Relaxed surfaces of Hf7TeO16 (P21)

Miller indices refer to the conventional cell with roughly a = 5.2 Å, b = 5.2 Å, c = 21.6 Å, beta = 98.2°. A slab's termination, or an adsorbate's site, needn't be the most stable one. Unless it was free, the lattice is the bulk crystal's, which may come from another functional.

A (001) slab (14 Hf, 32 O and 2 Te atoms), relaxed in r2SCAN:
48
Lattice="5.1655 0 0 0 5.1691 0 0 0 35.3419" pbc="T T F"
Te 5.024 0.447 7.681
O 0.838 2.081 7.774
O 3.909 4.134 8.599
O 1.215 4.654 8.673
O 4.071 1.329 9.142
Hf 0.225 2.948 9.563
Hf 2.771 5.101 10.082
O 1.618 1.644 10.395
O 3.912 3.496 11.073
O 1.28 4.012 11.236
O 3.557 0.732 11.849
Hf 2.364 2.392 12.212
Hf 4.948 4.628 12.673
O 0.943 1.142 13
O 3.84 3.045 13.654
O 1.316 3.515 13.855
O 4.23 0.238 14.505
Hf 0.218 1.923 14.835
Hf 2.797 4.166 15.28
O 1.659 0.693 15.601
O 3.905 2.579 16.255
O 1.26 3.051 16.475
O 3.5 4.934 17.131
Hf 2.365 1.462 17.45
Hf 4.948 3.707 17.891
O 0.917 0.235 18.211
O 3.843 2.118 18.867
O 1.322 2.59 19.087
O 4.242 4.476 19.74
Hf 0.214 1.003 20.062
Hf 2.8 3.246 20.507
O 1.648 4.931 20.837
O 3.899 1.654 21.486
O 1.257 2.124 21.688
O 3.526 4.027 22.341
Hf 2.366 0.541 22.669
Hf 4.947 2.778 23.13
O 0.975 4.437 23.493
O 3.862 1.157 24.106
O 1.329 1.674 24.268
O 4.2 3.525 24.947
Hf 0.188 0.068 25.26
Hf 2.808 2.221 25.778
O 1.488 3.84 26.199
O 3.798 0.515 26.669
O 1.326 1.035 26.743
O 3.421 3.088 27.568
Te 2.442 4.722 27.661

A (11-3) slab (56 Hf, 128 O and 8 Te atoms), relaxed in r2SCAN with the first 86 atoms held:
192
Lattice="7.3077 0 0 1.4912 23.1145 0 0 0 29.3826" pbc="T T F"
O 7.207 11.869 11.745
O 7.457 4.274 11.801
O 1.476 17.205 11.874
O 6.788 18.873 11.885
Hf 3.406 16.49 12.004
O 5.268 15.409 12.143
Hf 1.485 19.347 12.069
O 4.545 3.765 12.285
Hf 2.453 22.775 12.351
Hf 6.426 2.534 12.467
O 2.072 6.393 12.465
O 3.119 10.292 12.544
O 2.963 0.105 12.608
O 1.01 1.774 12.597
O 2.558 14.513 12.59
Hf 6.345 22.461 12.745
O 3.384 18.645 12.756
Hf 3.01 2.219 12.854
O 8.23 21.235 12.919
Hf 3.967 5.641 13.145
O 7.545 9.727 13.109
O 5.074 12.183 13.182
Hf 2.123 8.525 13.262
O 5.972 6.091 13.382
O 4.009 7.764 13.403
O 5.299 20.721 13.416
O 4.913 1.457 13.536
Hf 0.558 5.325 13.533
Hf 6.017 8.193 13.649
O 2.433 4.092 13.719
O 6.714 16.624 13.686
Hf 6.925 11.604 13.868
O 7.136 13.824 13.871
O 1.665 12.214 13.992
O 3.822 16.458 14.019
Te 5.548 15.099 14.133
O 6.834 3.586 14.197
O 0.619 7.424 14.324
Hf 3.604 11.298 14.302
O 8.477 18.982 14.258
O 2.302 22.786 14.394
O 5.41 10.035 14.539
Te 1.833 14.119 14.47
Hf 3.124 18.168 14.905
O 6.689 22.3 14.859
O 2.475 9.628 14.976
O 2.712 1.818 15.053
O 3.556 13.259 15.124
Hf 8.563 21.066 15.054
O 3.806 5.664 15.18
O 5.132 18.594 15.253
O 3.137 20.263 15.264
Hf 7.062 17.88 15.383
Hf 5.141 20.737 15.448
O 1.617 16.799 15.522
Hf 4.618 1.05 15.73
O 0.893 5.155 15.664
Hf 2.774 3.924 15.846
O 5.729 7.783 15.844
O 6.775 11.682 15.923
O 6.62 1.495 15.987
O 4.666 3.164 15.976
O 6.215 15.903 15.969
Hf 1.202 0.737 16.124
O 7.04 20.035 16.135
Hf 6.667 3.609 16.233
O 4.579 22.625 16.298
Hf 7.623 7.031 16.525
O 3.894 11.117 16.489
Hf 5.779 9.915 16.641
O 1.423 13.573 16.561
O 2.321 7.481 16.761
O 7.665 9.154 16.782
O 1.648 22.11 16.795
O 1.262 2.847 16.915
Hf 4.215 6.715 16.912
Hf 2.366 9.583 17.028
O 6.089 5.482 17.098
O 3.063 18.013 17.065
Hf 3.274 12.994 17.248
O 3.484 15.214 17.25
O 5.322 13.604 17.371
O 7.478 17.848 17.398
Te 1.896 16.489 17.512
O 3.182 4.975 17.576
O 4.826 20.372 17.637
O 1.207 16.409 7.578
O 2.248 19.956 7.639
O 5.069 15.981 8.03
O 6.569 19.419 8.074
Hf 3.006 15.667 8.291
Hf 8.484 18.488 8.319
O 3.707 2.85 8.43
O 4.261 22.216 8.383
O 1.635 14.106 8.625
Hf 7.059 15.134 8.721
O 3.133 17.591 8.702
O 0.802 2.263 8.892
Hf 5.163 18.038 8.854
O 8.128 21.968 8.903
Hf 6.076 21.441 9.001
O 4.743 0.424 9.14
Hf 2.794 1.267 9.109
O 6.128 13.384 9.122
O 5.777 5.043 9.171
O 6.637 8.807 9.205
Hf 2.695 21.106 9.242
O 6.932 17.213 9.442
Hf 6.706 0.87 9.609
O 4.55 19.884 9.583
O 3.775 8.216 9.698
Hf 7.577 4.251 9.801
O 2.313 4.775 9.794
O 1.553 10.714 9.82
O 0.433 6.377 9.933
Hf 5.801 7.204 9.92
Hf 4.214 3.937 10.031
O 1.512 19.42 10.047
O 1.218 0.039 10.211
O 3.097 15.241 10.272
O 6.058 2.713 10.376
Hf 2.388 6.799 10.426
O 5.316 10.854 10.448
O 3.472 12.439 10.412
Hf 3.254 10.124 10.53
O 7.515 15.117 10.636
Te 1.96 13.61 10.7
O 3.169 2.176 10.832
Hf 7.283 9.881 10.765
Te 5.563 12.738 10.946
O 4.818 17.615 10.872
O 4.232 6.008 10.998
O 6.017 21.405 10.985
O 1.727 8.613 11.212
O 3.03 20.894 11.471
O 6.351 0.436 11.644
O 6.157 8.179 11.618
Hf 6.789 16.782 11.582
Hf 4.879 19.707 11.709
O 4.421 1.147 17.737
O 4.289 8.793 17.721
Hf 7.286 12.656 17.671
O 1.744 11.414 17.881
Te 5.454 15.492 17.878
O 1.567 0.606 18.179
Hf 6.791 19.59 18.316
O 6.393 3.228 18.361
O 6.06 11.002 18.37
O 7.491 7.04 18.536
O 7.195 14.619 18.53
O 1.445 20.043 18.61
Hf 4.924 22.494 18.555
O 6.828 21.678 18.65
Hf 3.325 19.355 18.839
Hf 1.526 22.224 18.784
Hf 0.924 2.438 18.968
O 4.578 6.513 18.995
O 5.232 18.125 18.972
O 2.114 9.161 19.143
O 3.339 12.838 19.258
Hf 6.42 5.314 19.353
O 2.424 17.392 19.386
O 3.315 21.47 19.398
Hf 4.824 2.063 19.468
O 2.875 2.865 19.465
O 1.004 4.459 19.578
Hf 3.05 4.996 19.584
O 6.835 1.038 19.69
Hf 3.931 8.361 19.769
O 7.616 12.408 19.795
O 5.142 15.035 19.977
O 3.958 0.443 20.144
Hf 2.121 11.221 20.111
O 4.853 4.185 20.204
O 5.906 8.786 20.154
O 1.871 14.877 20.245
Hf 0.54 7.977 20.264
Hf 6.055 10.891 20.366
O 2.531 6.946 20.486
O 3.998 10.329 20.502
Hf 6.947 14.24 20.542
O 6.824 19.371 20.479
O 6.919 6.389 20.945
Te 5.448 18.176 20.876
O 3.92 19.258 20.86
O 7.864 10.075 20.98
Hf 3.669 13.796 21.032
O 5.555 12.798 21.282
Te 1.921 16.472 21.327
O 2.488 12.377 21.678
O 7.406 15.798 21.752
O 3.326 15.489 22.201

A (11-2) slab (42 Hf, 96 O and 6 Te atoms), relaxed in r2SCAN with the first 69 atoms held:
144
Lattice="7.3077 0 0 -2.1652 21.9858 0 0 0 27.8283" pbc="T T F"
Hf 3.967 4.611 11.609
O 3.119 9.3 11.73
Hf -0.533 15.865 11.721
O 2.433 2.993 11.938
Hf 0.558 4.239 11.943
O 5.972 5.02 11.912
O -1.354 20.507 11.925
O 5.268 14.418 12.12
Hf 3.406 15.507 12.149
O 1.476 16.233 12.13
O 4.009 6.669 12.19
Hf 2.123 7.443 12.168
O 0.237 8.655 12.202
O 6.834 2.419 12.332
Hf 4.907 18.705 12.313
O 3.033 19.954 12.311
O 2.558 13.463 12.424
O -0.52 17.88 12.397
Hf 6.017 7.056 12.499
O 5.074 11.07 12.65
Hf 1.485 18.32 12.652
O 2.712 0.541 12.906
O 0.619 6.192 13.048
Hf -0.382 10.393 13.24
O 3.384 17.521 13.223
O 1.665 10.976 13.456
Hf 2.453 21.664 13.457
O 3.806 4.321 13.623
Hf 3.604 10.023 13.621
O -0.172 12.586 13.584
O 5.41 8.739 13.661
O 6.62 0.077 13.78
O -0.593 15.38 13.831
O 0.923 20.055 13.782
Hf -0.963 21.293 13.798
O 4.666 1.729 14.026
Hf 2.774 2.5 14.014
O 0.893 3.744 14.023
O 2.475 8.27 14.03
Te 5.548 13.805 14.038
O 3.822 15.165 14.134
Te 1.833 12.785 14.221
O 5.299 19.47 14.194
Hf 6.667 2.129 14.348
O 5.729 6.313 14.605
O 3.556 11.835 14.735
O 1.17 17.623 14.759
O 1.262 1.271 14.904
Hf 0.315 5.465 15.162
O -0.533 10.154 15.282
Hf 3.124 16.719 15.273
O 6.089 3.847 15.491
Hf 4.215 5.093 15.496
O 2.321 5.874 15.465
O 2.302 21.361 15.478
O 0.357 7.523 15.743
Hf 5.779 8.297 15.72
O 1.617 15.272 15.672
Hf -0.246 16.361 15.701
O 5.132 17.087 15.683
O 3.894 9.509 15.754
O 3.182 3.273 15.885
O 3.137 18.734 15.95
Hf 1.256 19.559 15.865
O -0.618 20.808 15.863
O -1.093 14.317 15.977
Hf 2.366 7.91 16.052
O 1.423 11.924 16.203
Hf 5.141 19.174 16.205
O 5.73 4.883 7.562
O 2.287 4.459 7.903
Hf 0.206 4.022 8.192
O -0.647 8.392 8.164
O 6.076 2.445 8.362
Hf 4.271 3.469 8.521
Hf 5.708 6.787 8.642
O 3.755 7.698 8.578
O 3.043 1.952 8.79
O 0.359 5.916 8.794
Hf 2.376 6.21 9.088
O 1.522 10.175 9.06
O 4.207 21.736 9.401
O 4.187 5.286 9.573
Hf 3.189 9.499 9.738
O 5.297 10.155 9.697
Hf -0.03 9.201 9.904
O 0.739 21.249 9.876
Hf -1.332 20.895 10.038
O 0.283 3.478 10.06
O 1.723 7.892 10.153
O 3.047 14.613 10.225
O 4.567 19.353 10.236
Hf 6.393 1.632 10.361
O 3.431 11.571 10.416
Hf 2.698 20.371 10.359
O 4.625 2.923 10.509
O 6.063 7.453 10.491
Te 1.819 13.257 10.515
O 0.981 0.874 10.565
O 0.265 14.388 10.574
Hf 2.991 1.282 10.677
Te 5.332 11.808 10.735
O 1.607 18.755 10.671
O 2.069 5.481 11.024
O -0.183 10.977 11.163
O 4.836 0.4 11.3
O 4.886 16.724 11.336
O 4.201 7.091 16.437
O 6.445 1.42 16.491
Hf 3.24 11.234 16.7
O -0.24 18.364 16.791
O 5.292 11.801 17.013
Hf 0.982 0.533 17.134
O 0.17 5.054 17.131
Hf -0.015 10.662 17.167
O 2.999 0.931 17.269
O 1.878 9.682 17.314
O 4.516 20.877 17.295
O 3.262 16.217 17.388
Hf 4.902 0.173 17.465
Hf 6.421 3.416 17.451
O 6.198 9.11 17.533
O 3.406 13.288 17.521
O 4.545 4.456 17.555
O -0.205 15.935 17.719
O 1.562 20.308 17.745
Hf 3.148 2.903 17.776
Te 5.785 13.525 17.77
O 1.076 2.581 17.899
Te 2.106 14.702 17.884
O 4.894 18.495 18.224
O -0.04 12.479 18.336
O 4.925 2.08 18.406
Hf -0.553 17.57 18.821
O -1.322 21.966 19.028
O 1.488 17.833 19.184
Hf 3.6 17.124 19.342
Hf 4.874 20.352 19.294
O 3.042 21.384 19.431
O 2.768 15.28 19.628
Hf 1.613 19.791 19.617
O -0.447 19.51 19.839
O 5.412 16.671 19.961
O 3.441 19.008 20.307

A (11-2) slab (42 Hf, 96 O and 6 Te atoms), relaxed in r2SCAN with the first 67 atoms held:
144
Lattice="7.3077 0 0 -2.1652 21.9858 0 0 0 27.4868" pbc="T T F"
O 1.66 9.268 11.602
Hf 2.448 19.956 11.603
O -0.177 10.878 11.73
O 3.801 2.613 11.769
O 5.405 7.03 11.808
Hf 3.599 8.315 11.768
O 0.918 18.347 11.928
Hf -0.968 19.585 11.945
O 4.449 20.355 11.926
O -0.598 13.672 11.977
O 4.661 0.02 12.172
Hf 2.769 0.792 12.16
O 0.888 2.036 12.169
O 2.47 6.562 12.177
Te 5.542 12.097 12.185
O 3.817 13.457 12.281
O 5.294 17.762 12.341
Te 1.828 11.077 12.367
Hf 6.661 0.421 12.494
O 5.723 4.605 12.751
O 3.55 10.127 12.882
O 1.165 15.915 12.906
O -0.908 21.549 13.05
Hf 0.31 3.757 13.308
O -0.538 8.446 13.429
Hf 3.118 15.011 13.42
O 6.084 2.139 13.637
Hf 4.209 3.385 13.642
O 2.316 4.166 13.611
O 2.297 19.653 13.624
O 1.612 13.564 13.818
Hf -0.251 14.653 13.847
O 5.127 15.379 13.829
O 0.352 5.815 13.889
Hf 5.774 6.589 13.866
O 3.889 7.801 13.901
O 3.177 1.565 14.031
Hf 1.25 17.851 14.012
O -0.624 19.1 14.009
O -1.098 12.609 14.123
O 3.131 17.026 14.096
Hf 2.361 6.202 14.198
O 1.418 10.216 14.349
Hf 5.136 17.466 14.351
O 4.198 21.672 14.605
O 4.271 5.338 14.747
Hf 3.269 9.539 14.939
O -0.273 16.667 14.922
O 5.317 10.122 15.155
Hf -1.204 20.81 15.156
O 0.15 3.467 15.322
Hf -0.052 9.169 15.32
O 3.479 11.732 15.283
O 1.754 7.884 15.36
O 3.058 14.526 15.53
O 4.574 19.201 15.481
Hf 2.688 20.439 15.497
O 0.798 21.209 15.479
O 1.01 0.874 15.725
Hf 6.426 1.646 15.712
O 4.545 2.89 15.722
O 6.127 7.416 15.729
Te 1.891 12.951 15.737
O 0.166 14.311 15.833
Te 5.484 11.931 15.92
O 1.643 18.616 15.893
Hf 3.01 1.275 16.047
O 4.224 20.23 7.574
O 0.781 19.817 7.901
O 0.101 1.762 8.199
Hf -1.295 19.38 8.207
O 4.553 17.791 8.38
Hf 2.747 18.842 8.516
Hf 6.385 0.194 8.631
O 4.441 1.086 8.569
O 1.507 17.304 8.811
O -1.143 21.256 8.814
Hf 0.875 21.608 9.086
O 2.119 3.812 9.284
O 4.861 15.071 9.438
O 2.663 20.638 9.573
Hf 3.913 2.963 9.809
O 5.966 3.471 9.797
O 3.006 7.54 9.94
O 1.39 14.554 9.9
Hf 0.562 2.606 9.996
Hf -0.649 14.266 10.045
O 2.402 1.319 10.116
O -1.21 18.784 10.069
O 5.282 12.705 10.181
O 4.076 4.998 10.288
Hf 2.139 5.889 10.338
O 0.125 6.841 10.257
Hf 3.331 13.695 10.364
Hf 4.861 16.985 10.363
O 6.721 0.796 10.493
O 3.109 18.277 10.506
O 2.439 11.947 10.58
O -0.547 16.165 10.656
Hf 1.469 16.666 10.697
Hf 6.051 5.352 10.784
O 5.161 9.321 10.879
O 0.54 20.842 11.021
O 0.563 4.451 11.249
O 3.28 15.79 11.298
Hf -0.434 8.637 11.413
O 2.095 5.471 16.229
O 4.84 0.452 16.447
O -0.063 10.983 16.439
O 4.95 16.72 16.515
Hf 3.904 4.589 16.734
O 3.173 9.231 16.946
Hf -0.46 15.849 17.11
O -1.324 20.376 17.13
Hf 0.506 4.094 17.173
O 5.875 4.973 17.227
O 2.505 3.1 17.262
O 1.571 16.234 17.292
O 0.253 8.647 17.396
Hf 4.928 18.752 17.446
O 6.906 2.429 17.534
Hf 2.086 7.382 17.514
O 3.048 19.784 17.538
O 5.338 14.308 17.579
Hf 3.492 15.515 17.629
O 3.99 6.507 17.667
Hf 6.046 7.026 17.705
O 5.035 11.031 17.719
O 2.449 13.446 17.834
Hf 1.664 18.22 17.781
O -0.405 17.88 17.902
O 0.536 6.14 18.195
Hf -0.442 10.391 18.356
O 3.459 17.453 18.443
Hf 3.652 9.796 18.806
O 1.606 10.832 18.789
O 5.524 8.824 18.962
O -0.312 12.381 19.049
O -0.307 15.301 19.14
O 2.543 8.244 19.249
Te 2.022 12.572 19.51
Te 5.682 13.987 19.504
O 3.896 14.937 19.506
O 3.651 11.647 19.909

A (110) slab (42 Hf, 96 O and 6 Te atoms), relaxed in r2SCAN with the first 48 atoms held:
144
Lattice="7.3077 0 0 -2.1704 21.4866 0 0 0 25.025" pbc="T T F"
O 1.412 8.876 11.135
O 1.748 6.341 11.318
O 2.427 1.12 11.427
O 2.067 3.74 11.407
O 6.121 5.777 11.511
Hf 3.264 8.042 11.468
O 0.912 17.35 11.539
O 0.536 19.972 11.53
O 6.828 0.448 11.609
Hf 3.961 2.756 11.652
Hf -0.058 7.567 11.705
O -1.103 11.21 11.713
O 1.607 12.211 11.741
O 1.159 14.732 11.657
O 5.289 16.662 11.735
Hf 0.553 2.295 11.844
Hf 3.113 13.709 11.843
Hf 2.442 18.976 11.764
O 5.312 8.521 11.864
Hf -0.973 18.514 11.964
O 5.967 3.042 12.073
Hf -0.256 13.23 12.129
O 4.444 19.246 12.201
O 5.122 13.921 12.351
O 3.474 9.998 12.518
O 4.003 4.506 12.88
O 2.491 20.723 12.979
Hf 2.118 5.244 13.115
O 3.126 15.387 13.148
Te 5.479 9.975 13.185
Hf 0.599 21.455 13.223
Hf 6.012 4.769 13.3
O 3.113 7.141 13.316
Te 1.886 10.998 13.35
Hf 1.245 16.193 13.341
O -0.106 8.908 13.356
Hf 4.491 20.995 13.416
O 3.801 1.816 13.456
O 0.614 3.772 13.532
O 0.232 6.376 13.548
Hf 5.131 15.718 13.534
O 0.888 1.139 13.643
O 2.292 18.022 13.571
O 3.053 12.554 13.675
O -0.914 20.001 13.657
O -0.278 14.775 13.809
O -0.629 17.373 13.752
O 0.16 12.25 13.89
O 5.113 9.185 7.399
O 5.474 6.759 7.74
O 6.121 1.587 7.872
O 5.744 4.067 7.879
O 1.651 9.007 7.912
O 2.347 6.377 7.96
Hf -0.506 8.411 7.955
O 2.572 11.702 7.975
O 5.336 12.494 8.016
O 4.6 17.777 7.991
O 4.218 20.27 7.984
O 3.144 0.983 8.064
O 2.289 3.534 8.14
Hf 3.681 7.858 8.134
O 4.857 14.963 8.098
Hf 0.241 3.135 8.204
O 1.642 17.144 8.18
Hf 4.25 2.624 8.343
Hf -1.277 19.322 8.318
O 0.768 19.683 8.263
Hf -0.617 14.041 8.406
O 1.413 14.285 8.38
Hf 3.38 13.526 8.514
Hf 2.72 18.83 8.451
O -0.244 10.324 8.859
O 0.333 4.804 9.349
Te 1.908 10.413 9.267
Hf 5.741 5.588 9.428
O -1.18 20.985 9.441
Hf 6.399 0.318 9.508
Hf 2.34 5.206 9.582
O 3.538 9.257 9.628
O -0.543 15.648 9.583
Hf 4.862 16.52 9.631
O -0.538 7.532 9.688
Te 5.545 11.277 9.68
Hf 0.823 21.407 9.712
O 0.285 2.095 9.825
O 4.183 4.13 9.87
O 3.947 6.752 9.922
Hf 1.461 16.144 9.857
O -1.226 18.277 9.942
O -0.594 12.874 10.027
O 2.66 20.346 9.982
O 4.613 1.518 10.058
O 3.273 15.128 10.093
O 3.827 12.661 10.225
O 3.091 17.75 10.173
O 5.082 8.482 14.682
O 5.334 5.944 14.884
O 6.011 0.728 15.004
O 5.798 3.384 15.076
O 2.386 5.483 15.109
O 4.502 16.929 15.121
O 3.05 0.163 15.23
Hf -0.39 7.685 15.156
O 4.265 19.601 15.189
O 4.923 14.29 15.323
Hf 0.325 2.376 15.376
Hf 3.608 7.283 15.407
O 1.524 16.365 15.351
O 5.25 11.669 15.492
Hf -1.198 18.566 15.495
Hf 4.23 1.978 15.57
O 2.327 2.769 15.638
O 1.656 8.117 15.595
O 2.279 10.989 15.556
Hf -0.501 13.252 15.584
Hf 2.71 18.155 15.694
O 0.809 18.953 15.748
O 1.518 13.649 15.873
Hf 3.439 12.816 15.966
O -0.198 9.611 16.122
Hf 5.727 4.99 16.625
Hf 2.436 4.475 16.746
Hf 4.201 21.145 16.723
O 0.381 4.12 16.778
O 3.634 8.909 16.774
Te 1.832 9.623 16.827
Hf 4.872 15.83 16.842
O -0.604 6.707 16.89
O -1.141 20.264 16.896
Hf 0.909 20.636 16.866
O 0.134 1.31 17.021
O -0.474 14.934 17.021
Hf 1.572 15.324 16.98
O 4.236 3.505 17.071
O 3.836 6.006 17.086
O -1.356 17.48 17.127
O 4.502 0.682 17.198
Te 5.583 10.742 17.198
O 2.713 19.674 17.2
O -0.417 12.135 17.331
O 2.998 16.872 17.303
O 3.387 14.403 17.372
O 3.914 11.762 17.594

A (11-1) slab (42 Hf, 96 O and 6 Te atoms), relaxed in r2SCAN with the first 57 atoms held:
144
Lattice="7.3077 0 0 1.486 21.4283 0 0 0 26.979" pbc="T T F"
O 6.084 1.474 11.609
Hf 0.31 3.124 11.553
O 3.379 15.335 11.64
Hf 4.209 2.702 11.821
Te 1.828 10.499 11.839
Te 5.542 11.535 11.828
O 3.177 0.842 11.903
O 2.316 3.477 11.92
O 6.709 13.123 11.885
O 3.817 12.861 12.148
O 3.55 9.476 12.189
O 7.849 20.323 12.158
O 6.77 7.728 12.45
O 0.352 5.058 12.467
Hf 5.774 5.825 12.574
O 8.225 17.74 12.612
Hf 2.448 19.381 12.558
Hf 2.361 5.388 12.836
O 3.889 7.014 12.808
Hf 6.34 18.96 12.833
O 5.294 17.096 12.921
O 4.449 19.722 12.942
O 4.271 4.445 13.234
O 1.165 15.181 13.172
O 7.457 2.504 13.491
Hf 3.118 14.204 13.529
O 2.496 21.309 13.459
Hf 6.426 0.643 13.575
O 1.418 9.321 13.651
O 1.612 12.711 13.683
Hf 3.01 0.223 13.843
O 4.545 1.869 13.79
O 6.21 11.719 13.825
Hf 7.057 13.78 13.892
O 5.127 14.499 13.994
Hf 3.269 8.556 14.12
O 6.399 20.712 14.249
O 1.754 6.854 14.261
Hf 7.255 8.128 14.435
O 5.317 9.095 14.43
O 6.127 6.331 14.548
O 3.131 16.079 14.53
O 2.297 18.748 14.5
Hf 1.25 16.907 14.584
O 2.072 4.305 14.79
O 3.479 10.661 14.823
O 6.684 18.139 14.789
Hf 5.136 16.47 14.855
Hf 3.967 3.377 15.198
O 2.433 1.727 15.254
O 7.035 15.588 15.285
O 6.834 1.095 15.548
Hf 0.558 2.955 15.466
Te 5.484 10.752 15.484
Te 1.891 11.788 15.473
O 3.058 13.376 15.53
O 5.972 3.73 15.565
O 2.075 4.052 7.598
O 5.946 3.585 7.863
O 2.425 1.522 8
Hf 3.867 3.119 8.078
O 6.693 0.977 8.342
Hf 0.615 2.534 8.313
O 4.231 20.116 8.591
O 2.995 7.445 8.798
O 4.02 4.882 8.972
Hf 2.064 5.788 8.991
O 4.591 17.64 9.025
O 8.081 19.584 8.951
O 7.413 6.679 9.085
Hf 6.033 19.203 9.1
Hf 6.031 5.133 9.341
O 1.625 17.042 9.347
Hf 2.74 18.706 9.318
O 4.877 14.86 9.632
O 0.528 4.121 9.654
Hf 2.754 0.424 9.83
O 3.949 2.255 9.832
O 6.135 21.031 9.933
O 5.178 9.015 9.997
O 5.325 12.422 9.95
Hf 6.658 0.035 10.096
Hf 6.69 14.001 10.076
O 1.439 14.277 10.055
O 0.975 1.637 10.19
O 2.489 11.607 10.218
Hf 3.358 13.394 10.301
Hf 6.879 8.272 10.527
O 2.676 20.463 10.557
O 5.38 6.584 10.662
Hf 3.618 7.949 10.676
O 1.63 8.892 10.715
O 2.419 6.091 10.915
Hf 4.89 16.616 10.866
O 6.088 18.429 10.868
O 6.797 15.78 10.973
O 5.72 4.065 11.116
O 7.089 10.397 11.227
Hf 1.515 16.261 11.158
O 3.106 17.923 11.192
O 7.382 13.091 15.812
O 4.284 20.578 15.838
O 7.248 9.77 15.853
O 4.048 5.311 16.132
O 3.097 8.038 16.065
O 4.508 17.914 16.226
Hf 2.13 6.056 16.318
Hf 6.136 19.613 16.331
Hf 6.06 5.708 16.448
O 7.577 7.33 16.39
O 8.143 20.004 16.518
O 1.537 17.396 16.555
Hf 2.735 19.224 16.586
O 0.551 4.786 16.761
O 4.933 15.332 16.863
Hf 2.766 0.983 17.117
O 3.817 2.638 17.08
O 5.069 9.568 17.078
Hf 6.827 14.386 17.277
O 4.727 0.07 17.424
Hf 6.798 0.434 17.355
O 0.89 1.993 17.393
O 1.55 14.8 17.422
O 2.439 11.937 17.482
Hf 6.933 8.847 17.663
O 5.268 12.887 17.736
Hf 3.389 13.914 17.752
O 2.752 20.94 17.835
O 5.556 7.262 17.981
Hf 3.601 8.316 17.973
Hf 4.883 17.093 18.094
O 6.006 18.728 18.094
O 2.609 6.639 18.162
O 1.658 9.344 18.229
Hf 1.613 16.593 18.317
O 3.049 18.149 18.396
O 6.875 16.188 18.487
O 6.764 10.589 18.865
O 3.412 15.681 18.9
O 7.303 13.308 19.065
Te 2.28 11.092 19.249
O 3.837 10.045 19.38
Te 5.867 12.122 19.424
O 3.348 12.827 19.506

A (10-1) slab (28 Hf, 64 O and 4 Te atoms), relaxed in r2SCAN:
96
Lattice="5.1655 0 0 0 21.4798 0 0 0 27.2203" pbc="T T F"
O 1.414 4.476 7.567
O 1.376 7.327 8.291
Hf 0.299 3.183 8.544
O 0.853 12.912 8.565
O 3.996 1.736 8.731
Hf 2.23 5.692 8.985
O 0.628 10.112 8.963
O 1.32 1.566 9.189
Te 1.888 11.48 9.178
O 3.906 4.291 9.384
Hf 0.263 8.2 9.696
O 1.209 15.576 9.703
Hf 4.966 0.137 9.756
O 4.583 19.719 9.784
O 3.847 6.807 10.008
O 1.339 4.04 10.075
Hf 0.299 13.91 10.34
Hf 2.829 2.472 10.375
O 1.759 18.269 10.547
O 1.235 6.476 10.67
O 3.937 12.622 10.737
O 3.813 9.249 10.789
O 1.421 12.144 10.931
O 3.536 0.634 11.006
Hf 2.298 16.446 11.073
Hf 4.906 5.073 11.223
O 1.196 8.875 11.343
O 0.953 21.082 11.293
O 3.944 15.106 11.375
Hf 0.261 19.068 11.48
O 4.304 3.157 11.665
Hf 2.744 7.664 11.822
O 1.706 2.073 12.067
O 1.36 14.522 12.051
O 3.995 17.585 12.178
Te 4.818 10.145 12.277
Hf 2.867 13.083 12.334
O 3.464 5.793 12.393
Hf 2.388 0.123 12.65
O 0.896 4.633 12.839
O 1.325 17.075 12.77
O 3.199 11.058 12.967
O 3.849 20.122 12.95
O 4.161 8.509 13.15
Hf 4.946 15.749 13.135
Hf 0.261 2.636 13.395
O 1.343 19.767 13.38
O 1.676 7.227 13.568
O 4.259 13.747 13.652
O 3.926 1.207 13.84
Hf 2.844 18.339 13.826
Hf 2.363 5.225 14.086
O 1.578 12.465 14.071
O 1.266 0.852 14.27
O 0.616 9.916 14.253
O 3.908 3.899 14.45
O 3.479 16.342 14.381
Hf 4.971 20.851 14.571
O 0.882 15.181 14.827
Hf 0.285 7.891 14.887
Te 2.235 10.829 14.943
O 1.412 3.39 15.042
O 3.942 6.452 15.169
O 4.288 18.901 15.153
Hf 0.161 13.31 15.398
O 1.722 17.818 15.556
Hf 2.844 1.906 15.74
O 1.361 5.869 15.846
O 3.779 12.1 15.877
O 3.536 21.372 15.927
Hf 2.324 15.901 15.997
Hf 4.881 4.528 16.147
O 0.954 20.341 16.214
O 4.004 8.83 16.289
O 1.231 11.725 16.432
O 1.354 8.352 16.483
O 3.818 14.498 16.55
O 4.342 2.706 16.674
Hf 0.246 18.502 16.845
Hf 2.882 7.064 16.88
O 3.922 16.934 17.145
O 1.264 14.167 17.212
O 2 1.255 17.436
O 3.791 5.398 17.518
Hf 2.846 12.775 17.524
Hf 2.383 20.837 17.464
O 1.323 16.683 17.837
Te 4.471 9.494 18.042
O 3.903 19.408 18.032
Hf 4.813 15.282 18.235
O 3.21 10.862 18.257
O 1.413 19.238 18.489
O 3.435 8.062 18.655
Hf 2.882 17.792 18.677
O 3.959 13.647 18.929
O 3.997 16.499 19.653
